Relaxed structures from a DFT study of Co on Ge's site at the 90° Shockley partial in Ge (Fd-3m)

They can include metastable forms and reference structures, such as a clean host or a free molecule. Learned potentials proposed many of the starting structures, and made any amorphous part.

The defect in the dipole's cell (CoGe575, net moment 0.9 μB), relaxed in r2SCAN:
576
Lattice="19.6782 -19.7375 0.0104 21.9969 19.7375 -0.0297 0 0 16.0607" pbc="T T T"
Ge 20.499 -16.853 0.01
Ge 22.782 -16.015 0.011
Ge 15.727 -13.569 0.008
Ge 22.692 -13.553 0.008
Ge 18.046 -12.739 0.011
Ge 24.972 -12.684 0.007
Ge 11.004 -10.305 0.014
Ge 18.018 -10.27 0.009
Ge 24.948 -10.238 0.004
Ge 20.34 -9.449 0.008
Ge 20.375 -6.986 0.011
Ge 27.273 -6.971 -0.003
Ge 15.73 -6.16 0.004
Ge 22.697 -6.159 0.007
Ge 8.613 -6.146 0.008
Ge 29.569 -6.142 -0.003
Ge 15.836 -3.689 0.007
Ge 22.812 -3.701 0.013
Ge 29.593 -3.674 -0.004
Ge 3.829 -2.878 0.017
Ge 18.21 -2.88 0.007
Ge 25.135 -2.867 -0.004
Ge 18.529 -0.427 0.015
Ge 25.495 -0.424 -0.01
Ge 1.123 0.415 0.023
Ge 20.866 0.411 -0.003
Ge 35.508 2.815 -0.007
Ge 7.671 2.921 -0.004
Ge 21.161 2.866 0.008
Ge 14.359 3.021 0.019
Ge 30.587 3.557 0.03
Ge 23.511 3.688 0.004
Ge 37.813 3.701 -0.012
Ge 16.663 3.762 0.007
Ge 30.642 6.065 0.013
Ge 16.723 6.199 0.008
Ge 23.617 6.153 0.004
Ge 32.988 6.923 -0.014
Ge 19.03 7.002 0.001
Ge 25.96 6.958 0.004
Ge 25.988 9.432 -0.002
Ge 19.049 9.452 0
Ge 14.458 10.256 0.019
Ge 21.354 10.276 -0.007
Ge 28.319 10.254 0.007
Ge 14.427 12.689 0.045
Ge 21.316 12.736 -0.013
Ge 28.292 12.735 -0.007
Ge 16.715 13.507 -0.023
Ge 23.622 13.559 -0.014
Ge 23.522 16.022 -0.019
Ge 3.489 -0.413 0.078
Ge 7.948 0.451 0.072
Ge 31.919 -2.993 0.151
Ge 13.926 0.643 0.278
Ge 32.444 -0.647 0.674
Ge 11.605 0.65 1.308
Ge 34.768 -0.621 1.709
Ge 11.042 3.003 1.844
Ge 12.197 -6.084 1.944
Ge 12.235 -3.578 1.877
Ge 28.733 -0.417 1.938
Ge 8.715 7.076 1.938
Ge 17.036 -16.855 2.012
Ge 19.332 -16.017 2.018
Ge 19.229 -13.557 2.015
Ge 26.122 -13.519 1.999
Ge 14.497 -12.799 2.015
Ge 21.532 -12.73 2.014
Ge 14.499 -10.301 2.009
Ge 21.5 -10.27 2.012
Ge 28.375 -10.237 1.982
Ge 16.837 -9.464 2.019
Ge 30.686 -9.473 1.993
Ge 9.837 -9.442 2.023
Ge 23.803 -9.433 2.014
Ge 16.875 -6.983 2.024
Ge 23.835 -6.98 2.014
Ge 30.676 -7.046 1.992
Ge 9.844 -6.93 2.011
Ge 19.219 -6.17 2.02
Ge 26.143 -6.156 2.007
Ge 5.034 -3.69 2.031
Ge 19.33 -3.701 2.028
Ge 26.238 -3.702 2.006
Ge 35.22 -3.009 1.997
Ge 21.678 -2.876 2.016
Ge 28.547 -2.887 2.043
Ge 7.356 -2.827 2.042
Ge 14.679 -2.816 1.992
Ge 21.952 -0.418 2.016
Ge 17.495 0.42 2.045
Ge 24.31 0.404 1.973
Ge 39.346 0.415 1.961
Ge 4.261 2.89 2.012
Ge 17.723 2.878 2.02
Ge 24.655 2.853 2.011
Ge 34.158 3.522 1.993
Ge 27.055 3.618 1.989
Ge 20.046 3.699 2.016
Ge 6.507 3.774 1.98
Ge 13.272 3.899 2
Ge 34.154 6.045 1.988
Ge 27.131 6.106 2
Ge 20.15 6.158 2.01
Ge 13.298 6.306 2.011
Ge 29.489 6.912 2.034
Ge 15.611 7.032 2.016
Ge 22.471 6.986 2.008
Ge 29.507 9.418 2.013
Ge 15.612 9.461 2.022
Ge 22.503 9.45 2.004
Ge 17.906 10.277 2.007
Ge 24.825 10.271 2.002
Ge 17.863 12.723 1.999
Ge 24.798 12.741 1.998
Ge 20.152 13.552 1.994
Ge 27.118 13.577 2
Ge 20.048 16.006 1.981
Ge 22.329 16.843 1.984
Ge 22.001 19.307 1.986
Ge 32.973 -6.28 2.094
Ge 15.179 -0.384 2.089
Ge 4.666 0.436 2.084
Ge 31.696 2.749 2.1
Ge 32.961 -3.859 2.151
Ge 7.08 -0.355 2.196
Ge 31.046 0.349 2.393
Ge 11.744 -0.355 3.612
Ge 35.764 0.353 3.803
Ge 11.132 -2.764 3.912
Ge 38.174 -0.438 3.922
Ge 9.886 3.858 3.864
Ge 9.87 6.283 3.923
Ge 20.506 -16.85 4.025
Ge 22.787 -16.01 4.029
Ge 15.723 -13.584 4.016
Ge 22.686 -13.556 4.022
Ge 18.043 -12.75 4.021
Ge 24.974 -12.725 4.017
Ge 11.005 -10.307 4.026
Ge 18.019 -10.282 4.021
Ge 24.936 -10.279 4.017
Ge 20.34 -9.458 4.02
Ge 27.229 -9.46 3.999
Ge 13.332 -9.431 4.008
Ge 20.377 -6.995 4.022
Ge 27.232 -7.032 4.01
Ge 13.351 -6.925 3.986
Ge 29.542 -6.3 4.007
Ge 22.696 -6.164 4.02
Ge 8.683 -6.057 4.03
Ge 15.712 -6.131 4.029
Ge 29.566 -3.896 4.017
Ge 36.334 -3.769 4.029
Ge 22.804 -3.705 4.021
Ge 15.79 -3.649 4.04
Ge 8.671 -3.534 4.023
Ge 3.8 -2.888 4.027
Ge 18.184 -2.865 4.037
Ge 25.126 -2.884 4.014
Ge 3.467 -0.423 4.03
Ge 25.34 -0.424 4.01
Ge 1.137 0.422 3.999
Ge 27.654 0.376 3.957
Ge 28.156 2.806 4.048
Ge 35.482 2.823 3.97
Ge 14.295 2.911 3.986
Ge 21.166 2.869 4.025
Ge 7.619 3.021 4.014
Ge 16.611 3.706 4.023
Ge 23.514 3.696 4.016
Ge 37.803 3.684 3.982
Ge 16.702 6.161 4.022
Ge 23.624 6.163 4.015
Ge 32.994 6.92 4.007
Ge 19.013 6.977 4.017
Ge 25.97 6.969 4.004
Ge 12.158 7.08 4.012
Ge 19.04 9.431 4.011
Ge 12.149 9.502 4.014
Ge 26.005 9.451 4.005
Ge 14.468 10.242 4.038
Ge 21.344 10.263 4.012
Ge 28.342 10.291 4.011
Ge 21.307 12.724 4.004
Ge 28.339 12.789 4.003
Ge 16.719 13.524 4.016
Ge 23.611 13.546 4.003
Ge 23.503 16.008 3.993
Ge 18.902 16.846 3.989
Ge 18.495 -0.411 4.1
Ge 14.039 0.447 4.071
Ge 20.86 0.413 4.053
Ge 30.603 3.567 4.14
Ge 30.642 6.073 4.077
Ge 14.45 12.663 4.066
Ge 31.799 -3.005 4.165
Ge 8.046 0.631 4.299
Ge 31.226 -0.652 4.687
Ge 10.357 0.642 5.343
Ge 28.918 -0.646 5.754
Ge 34.899 -0.45 5.922
Ge 39.349 0.409 5.93
Ge 10.92 2.985 5.873
Ge 17.012 -16.863 6.025
Ge 19.316 -16.029 6.032
Ge 19.219 -13.566 6.032
Ge 26.119 -13.507 6.04
Ge 14.549 -12.743 6.024
Ge 21.524 -12.741 6.032
Ge 14.525 -10.264 6.013
Ge 21.49 -10.281 6.031
Ge 28.382 -10.253 6.002
Ge 23.793 -9.454 6.024
Ge 30.683 -9.457 6.034
Ge 9.838 -9.445 6.035
Ge 16.858 -9.447 6.026
Ge 16.891 -6.976 6.025
Ge 23.817 -7.004 6.029
Ge 30.679 -7.036 6.039
Ge 9.845 -6.939 6.034
Ge 19.232 -6.166 6.029
Ge 26.122 -6.2 6.021
Ge 12.193 -6.091 6.011
Ge 26.184 -3.763 6.027
Ge 5.014 -3.711 6.025
Ge 19.346 -3.703 6.032
Ge 12.223 -3.587 5.988
Ge 28.488 -3.023 6.003
Ge 21.694 -2.874 6.033
Ge 35.171 -2.921 6.012
Ge 7.317 -2.822 6.019
Ge 21.984 -0.42 6.05
Ge 24.316 0.418 6.039
Ge 4.265 2.901 6.027
Ge 17.709 2.872 6.038
Ge 24.638 2.872 6.034
Ge 13.23 3.748 6.001
Ge 20.043 3.691 6.033
Ge 27.009 3.682 6.034
Ge 34.31 3.662 6.017
Ge 6.516 3.794 6.043
Ge 34.227 6.139 6.01
Ge 13.264 6.197 6.008
Ge 20.148 6.155 6.028
Ge 27.113 6.151 6.028
Ge 15.576 6.984 6.029
Ge 22.474 6.976 6.026
Ge 29.466 6.96 6.05
Ge 8.729 7.051 5.959
Ge 15.596 9.423 6.041
Ge 22.503 9.441 6.02
Ge 29.498 9.449 6.027
Ge 17.898 10.244 6.018
Ge 24.827 10.252 6.019
Ge 17.87 12.688 6.009
Ge 24.793 12.724 6.01
Ge 20.151 13.552 6.009
Ge 27.109 13.558 6.01
Ge 20.06 16.012 6
Ge 22.342 16.848 6.002
Ge 22.035 19.317 5.975
Ge 32.981 -6.268 6.076
Ge 32.954 -3.846 6.121
Ge 14.636 -2.814 6.073
Ge 6.798 -0.383 6.127
Ge 4.492 0.431 6.064
Ge 17.328 0.426 6.114
Ge 31.987 2.796 6.126
Ge 14.899 -0.346 6.213
Ge 32.619 0.381 6.385
Ge 10.225 -0.388 7.623
Ge 10.852 -2.801 7.918
Ge 27.952 0.335 7.86
Ge 36.038 0.38 7.903
Ge 9.887 3.845 7.914
Ge 20.497 -16.854 8.042
Ge 22.781 -16.017 8.043
Ge 15.732 -13.564 8.039
Ge 22.69 -13.556 8.04
Ge 18.05 -12.736 8.042
Ge 24.97 -12.69 8.038
Ge 11.009 -10.297 8.044
Ge 18.02 -10.267 8.04
Ge 24.945 -10.245 8.036
Ge 13.345 -9.454 8.024
Ge 20.342 -9.447 8.039
Ge 27.247 -9.426 8.011
Ge 13.379 -6.965 8.002
Ge 20.377 -6.983 8.042
Ge 27.269 -6.985 8.03
Ge 15.734 -6.157 8.036
Ge 22.701 -6.158 8.039
Ge 29.577 -6.188 8.043
Ge 8.613 -6.145 8.039
Ge 36.325 -3.797 7.994
Ge 8.528 -3.667 8.028
Ge 15.84 -3.687 8.04
Ge 22.816 -3.695 8.046
Ge 29.612 -3.744 8.049
Ge 3.829 -2.878 8.049
Ge 18.215 -2.878 8.043
Ge 25.15 -2.876 8.04
Ge 25.532 -0.43 7.975
Ge 38.339 -0.436 7.972
Ge 28.213 2.801 7.994
Ge 35.521 2.819 8.025
Ge 7.669 2.921 8.026
Ge 21.165 2.866 8.046
Ge 37.823 3.706 8.019
Ge 16.662 3.763 8.04
Ge 30.651 6.086 8.038
Ge 16.722 6.2 8.04
Ge 23.618 6.153 8.041
Ge 9.862 6.268 7.968
Ge 32.998 6.934 8.016
Ge 12.161 7.045 8.013
Ge 19.029 7.003 8.034
Ge 25.963 6.951 8.049
Ge 25.99 9.428 8.037
Ge 12.154 9.468 8.02
Ge 19.049 9.453 8.031
Ge 14.461 10.248 8.046
Ge 21.354 10.277 8.026
Ge 28.319 10.255 8.039
Ge 21.316 12.737 8.019
Ge 28.291 12.736 8.024
Ge 16.721 13.504 8.006
Ge 23.622 13.558 8.018
Ge 23.523 16.022 8.014
Ge 18.897 16.833 8.003
Ge 3.487 -0.413 8.111
Ge 18.542 -0.426 8.059
Ge 1.12 0.414 8.059
Ge 20.887 0.41 8.054
Ge 7.945 0.451 8.102
Ge 14.357 3.023 8.05
Ge 30.623 3.584 8.063
Ge 23.514 3.689 8.05
Ge 14.435 12.677 8.072
Ge 31.925 -2.993 8.16
Ge 13.923 0.644 8.31
Ge 32.492 -0.647 8.648
Ge 11.602 0.651 9.339
Ge 34.786 -0.638 9.723
Ge 12.235 -3.577 9.907
Ge 11.04 3.004 9.875
Ge 17.037 -16.855 10.048
Ge 19.229 -13.556 10.047
Ge 26.121 -13.52 10.031
Ge 14.503 -12.793 10.045
Ge 21.533 -12.729 10.045
Ge 14.503 -10.296 10.04
Ge 21.502 -10.268 10.044
Ge 28.374 -10.238 10.017
Ge 30.685 -9.475 10.037
Ge 23.806 -9.431 10.045
Ge 30.674 -7.052 10.047
Ge 23.841 -6.976 10.046
Ge 9.845 -6.929 10.042
Ge 26.149 -6.152 10.038
Ge 12.198 -6.083 9.974
Ge 35.224 -3.024 10.019
Ge 14.68 -2.815 10.022
Ge 28.811 -0.424 10.004
Ge 24.424 0.39 10.031
Ge 39.35 0.415 10.014
Ge 24.683 2.847 10.046
Ge 4.261 2.89 10.044
Ge 34.169 3.533 10.021
Ge 6.506 3.773 10.011
Ge 13.27 3.901 10.031
Ge 27.145 6.091 10.048
Ge 34.161 6.054 10.018
Ge 20.15 6.16 10.043
Ge 13.297 6.307 10.043
Ge 15.609 7.034 10.047
Ge 22.472 6.986 10.044
Ge 8.714 7.075 9.971
Ge 29.509 9.42 10.043
Ge 22.503 9.451 10.037
Ge 17.905 10.278 10.038
Ge 24.826 10.27 10.036
Ge 17.863 12.723 10.031
Ge 24.798 12.741 10.03
Ge 20.152 13.553 10.027
Ge 27.118 13.577 10.032
Ge 20.047 16.007 10.016
Ge 22.328 16.844 10.019
Ge 22.003 19.308 10.03
Ge 19.333 -16.016 10.051
Ge 16.841 -9.46 10.05
Ge 9.839 -9.44 10.054
Ge 16.88 -6.979 10.055
Ge 32.975 -6.293 10.113
Ge 19.226 -6.166 10.053
Ge 5.033 -3.69 10.063
Ge 19.342 -3.697 10.062
Ge 26.258 -3.695 10.054
Ge 21.696 -2.872 10.057
Ge 28.576 -2.893 10.068
Ge 7.355 -2.827 10.073
Ge 15.179 -0.382 10.12
Ge 22.024 -0.42 10.056
Ge 4.665 0.436 10.117
Ge 17.495 0.422 10.079
Ge 31.717 2.763 10.131
Ge 17.723 2.879 10.052
Ge 27.085 3.592 10.06
Ge 20.046 3.7 10.051
Ge 29.497 6.914 10.068
Ge 15.61 9.462 10.055
Ge 32.966 -3.878 10.159
Ge 7.08 -0.355 10.227
Ge 31.136 0.352 10.367
Ge 11.741 -0.356 11.641
Ge 35.714 0.34 11.847
Ge 11.131 -2.765 11.942
Ge 9.885 3.858 11.896
Ge 15.72 -13.587 12.048
Ge 24.975 -12.721 12.049
Ge 24.938 -10.273 12.049
Ge 27.229 -9.452 12.032
Ge 13.335 -9.428 12.038
Ge 27.234 -7.021 12.047
Ge 13.353 -6.923 12.017
Ge 29.529 -6.26 12.049
Ge 38.143 -0.44 11.962
Ge 1.14 0.423 12.038
Ge 35.471 2.816 12.006
Ge 14.294 2.91 12.015
Ge 7.619 3.021 12.045
Ge 23.527 3.685 12.048
Ge 37.796 3.679 12.015
Ge 23.629 6.155 12.044
Ge 9.87 6.283 11.955
Ge 33.001 6.925 12.038
Ge 19.011 6.98 12.047
Ge 25.977 6.961 12.041
Ge 12.157 7.078 12.047
Ge 19.038 9.433 12.042
Ge 26.008 9.446 12.037
Ge 21.343 10.265 12.043
Ge 28.344 10.288 12.043
Ge 21.306 12.725 12.036
Ge 28.339 12.787 12.034
Ge 16.715 13.521 12.048
Ge 23.61 13.548 12.034
Ge 23.501 16.009 12.026
Ge 18.894 16.847 12.021
Ge 20.507 -16.849 12.058
Ge 22.787 -16.008 12.061
Ge 22.687 -13.554 12.054
Ge 18.041 -12.751 12.052
Ge 11.009 -10.304 12.056
Ge 18.021 -10.282 12.053
Ge 20.343 -9.456 12.052
Ge 20.384 -6.993 12.055
Ge 22.705 -6.158 12.055
Ge 8.683 -6.059 12.061
Ge 15.714 -6.129 12.059
Ge 29.56 -3.843 12.088
Ge 36.327 -3.773 12.06
Ge 22.827 -3.702 12.059
Ge 15.793 -3.647 12.069
Ge 8.67 -3.535 12.054
Ge 3.799 -2.888 12.059
Ge 18.188 -2.864 12.066
Ge 25.152 -2.875 12.07
Ge 3.469 -0.422 12.065
Ge 18.509 -0.41 12.124
Ge 25.494 -0.434 12.081
Ge 14.035 0.447 12.099
Ge 20.885 0.411 12.076
Ge 28.219 2.746 12.117
Ge 21.175 2.867 12.053
Ge 16.608 3.709 12.053
Ge 30.654 6.077 12.105
Ge 16.7 6.164 12.053
Ge 12.148 9.499 12.052
Ge 14.465 10.247 12.07
Ge 14.443 12.669 12.099
Ge 31.825 -3.014 12.156
Ge 27.904 0.232 12.189
Ge 30.621 3.577 12.175
Ge 8.047 0.631 12.33
Ge 31.061 -0.721 12.61
Ge 10.358 0.641 13.374
Co 29.164 -0.484 13.94
Ge 10.921 2.984 13.903
Ge 14.522 -10.269 14.043
Ge 28.381 -10.249 14.033
Ge 12.192 -6.092 14.041
Ge 12.222 -3.588 14.017
Ge 35.156 -2.928 14.043
Ge 7.318 -2.822 14.049
Ge 28.565 -2.703 14.026
Ge 34.785 -0.473 13.952
Ge 39.333 0.407 13.962
Ge 13.232 3.746 14.031
Ge 34.218 6.127 14.041
Ge 13.265 6.193 14.039
Ge 8.729 7.053 13.989
Ge 22.503 9.44 14.048
Ge 17.896 10.245 14.05
Ge 24.827 10.255 14.045
Ge 17.866 12.69 14.041
Ge 24.793 12.726 14.038
Ge 20.147 13.552 14.04
Ge 27.11 13.558 14.04
Ge 20.053 16.013 14.031
Ge 22.336 16.849 14.033
Ge 22.025 19.317 14.007
Ge 17.009 -16.863 14.057
Ge 19.315 -16.026 14.063
Ge 19.222 -13.562 14.063
Ge 26.12 -13.505 14.07
Ge 14.542 -12.75 14.056
Ge 21.528 -12.732 14.062
Ge 21.501 -10.268 14.062
Ge 9.837 -9.448 14.066
Ge 16.855 -9.449 14.056
Ge 23.807 -9.428 14.055
Ge 30.679 -9.448 14.066
Ge 16.89 -6.978 14.055
Ge 23.847 -6.969 14.062
Ge 30.667 -7.024 14.067
Ge 9.844 -6.941 14.064
Ge 32.969 -6.26 14.109
Ge 19.232 -6.167 14.058
Ge 26.159 -6.135 14.055
Ge 5.016 -3.711 14.056
Ge 19.349 -3.704 14.06
Ge 26.296 -3.676 14.072
Ge 21.697 -2.874 14.061
Ge 14.635 -2.815 14.101
Ge 22.004 -0.421 14.071
Ge 4.497 0.433 14.096
Ge 17.326 0.426 14.132
Ge 24.346 0.399 14.063
Ge 4.267 2.902 14.057
Ge 17.709 2.872 14.063
Ge 24.653 2.855 14.062
Ge 34.289 3.647 14.051
Ge 20.043 3.691 14.056
Ge 27.03 3.654 14.069
Ge 6.518 3.796 14.074
Ge 27.122 6.131 14.058
Ge 20.148 6.155 14.054
Ge 15.575 6.988 14.061
Ge 22.474 6.975 14.051
Ge 29.47 6.952 14.081
Ge 15.593 9.429 14.073
Ge 29.5 9.442 14.059
Ge 32.935 -3.839 14.151
Ge 6.801 -0.383 14.159
Ge 14.898 -0.346 14.237
Ge 31.964 2.773 14.163
Ge 32.437 0.321 14.42
Ge 10.227 -0.388 15.654
Ge 27.913 0.201 15.773
Ge 10.853 -2.802 15.948
Ge 35.979 0.372 15.91
Ge 9.889 3.845 15.944
Ge 27.25 -9.417 16.039
Ge 13.376 -6.969 16.032
Ge 36.313 -3.794 16.03
Ge 38.299 -0.44 15.991
Ge 28.187 2.713 16.028
Ge 9.863 6.268 15.998
Ge 12.162 7.043 16.041
Ge 12.155 9.466 16.044
Ge 18.887 16.832 16.033
Ge 13.34 -9.459 16.054
Ge 8.529 -3.668 16.058
